Relaxed surfaces of SiTa4B5 (Cmcm)

Miller indices refer to the conventional cell with roughly a = 3.3 Å, b = 41.5 Å, c = 3.1 Å. A slab's termination, or an adsorbate's site, needn't be the most stable one. Unless it was free, the lattice is the bulk crystal's, which may come from another functional.

A (010) slab (10 B, 2 Si and 8 Ta atoms), relaxed in r2SCAN:
20
Lattice="3.1413 0 0 0 3.2762 0 0 0 34.3869" pbc="T T F"
Si 2.356 0 7.525
Ta 0.785 1.638 8.927
B 2.356 0 9.691
B 0.785 0 10.626
Ta 2.356 1.638 11.524
B 0.785 0 12.42
B 2.356 0 13.386
Ta 0.785 1.638 14.118
Ta 2.356 0 15.931
B 0.785 1.638 16.667
B 2.356 1.638 17.72
Ta 0.785 0 18.456
Ta 2.356 1.638 20.268
B 0.785 0 21
B 2.356 0 21.967
Ta 0.785 1.638 22.863
B 2.356 0 23.761
B 0.785 0 24.696
Ta 2.356 1.638 25.46
Si 0.785 0 26.862

A (010) slab with B10Ta8 beyond the crystal's formula (40 B, 6 Si and 32 Ta atoms), relaxed in r2SCAN:
78
Lattice="4.5389 0 0 0.1908 4.5349 0 0 0 55.1566" pbc="T T F"
Si 3.995 0.567 7.616
Ta 1.726 0.567 8.93
Ta 4.091 2.834 8.93
B 1.821 2.834 9.661
B 3.995 0.567 9.758
B 2.9 1.71 10.619
B 0.743 3.959 10.619
Ta 0.646 1.707 11.528
Ta 2.997 3.961 11.528
B 2.905 1.704 12.428
B 0.737 3.965 12.428
B 3.995 0.567 13.404
B 1.821 2.834 13.409
Ta 1.726 0.567 14.126
Ta 4.091 2.834 14.126
Ta 3.995 0.567 15.938
Ta 1.821 2.834 15.939
B 1.726 0.567 16.667
B 4.091 2.834 16.666
B 0.639 1.701 17.734
B 3.004 3.968 17.734
Ta 2.909 1.7 18.46
Ta 0.734 3.968 18.46
Ta 0.639 1.7 20.27
Ta 3.004 3.968 20.27
B 2.908 1.7 20.993
B 0.734 3.968 20.993
B 3.995 0.567 21.969
B 1.821 2.834 21.969
Ta 1.726 0.567 22.866
Ta 4.091 2.834 22.865
B 3.995 0.567 23.769
B 1.821 2.834 23.769
B 2.908 1.7 24.662
B 0.734 3.968 24.662
Ta 0.639 1.701 25.525
Ta 3.004 3.968 25.525
Si 2.908 1.7 26.937
Si 0.734 3.968 26.937
Si 0.639 1.7 28.219
Si 3.004 3.968 28.219
Ta 2.908 1.701 29.631
Ta 0.734 3.968 29.631
B 0.639 1.7 30.494
B 3.004 3.968 30.494
B 1.726 0.567 31.388
B 4.091 2.834 31.387
Ta 3.995 0.567 32.291
Ta 1.821 2.834 32.291
B 1.726 0.567 33.188
B 4.091 2.834 33.188
B 0.639 1.7 34.163
B 3.004 3.968 34.163
Ta 2.908 1.7 34.887
Ta 0.734 3.968 34.887
Ta 0.639 1.7 36.697
Ta 3.003 3.968 36.697
B 2.908 1.701 37.423
B 0.734 3.968 37.423
B 3.995 0.567 38.49
B 1.821 2.834 38.49
Ta 1.726 0.567 39.218
Ta 4.091 2.834 39.217
Ta 3.995 0.567 41.031
Ta 1.821 2.834 41.031
B 4.091 2.834 41.748
B 1.726 0.567 41.752
B 0.636 1.704 42.728
B 3.007 3.965 42.728
Ta 2.915 1.707 43.628
Ta 0.728 3.961 43.628
B 0.63 1.71 44.538
B 3.012 3.959 44.538
B 1.726 0.567 45.399
B 4.091 2.834 45.495
Ta 3.995 0.567 46.227
Ta 1.821 2.834 46.227
Si 1.726 0.567 47.54

A (010) slab with Si2 beyond the crystal's formula (20 B, 6 Si and 16 Ta atoms), relaxed in r2SCAN:
42
Lattice="3.1413 0 0 0 6.5524 0 0 0 36.9524" pbc="T T F"
Si 0.785 0 7.578
Si 2.356 1.61 8.727
Si 2.356 4.942 8.727
Ta 0.785 3.276 10.147
Ta 0.785 0 10.24
B 2.356 1.634 10.965
B 2.356 4.918 10.965
B 0.785 1.645 11.894
B 0.785 4.908 11.894
Ta 2.356 0 12.824
Ta 2.356 3.276 12.785
B 0.785 1.641 13.698
B 0.785 4.912 13.698
B 2.356 1.642 14.667
B 2.356 4.911 14.667
Ta 0.785 0 15.399
Ta 0.785 3.276 15.401
Ta 2.356 1.639 17.211
Ta 2.356 4.914 17.211
B 0.785 0 17.95
B 0.785 3.276 17.949
B 2.356 0 19.003
B 2.356 3.276 19.003
Ta 0.785 1.639 19.741
Ta 0.785 4.914 19.741
Ta 2.356 0 21.553
Ta 2.356 3.276 21.551
B 0.785 1.642 22.285
B 0.785 4.911 22.285
B 2.356 1.641 23.254
B 2.356 4.912 23.254
Ta 0.785 0 24.129
Ta 0.785 3.276 24.167
B 2.356 1.645 25.059
B 2.356 4.908 25.059
B 0.785 1.634 25.987
B 0.785 4.918 25.987
Ta 2.356 0 26.712
Ta 2.356 3.276 26.805
Si 0.785 1.61 28.225
Si 0.785 4.942 28.225
Si 2.356 0 29.374
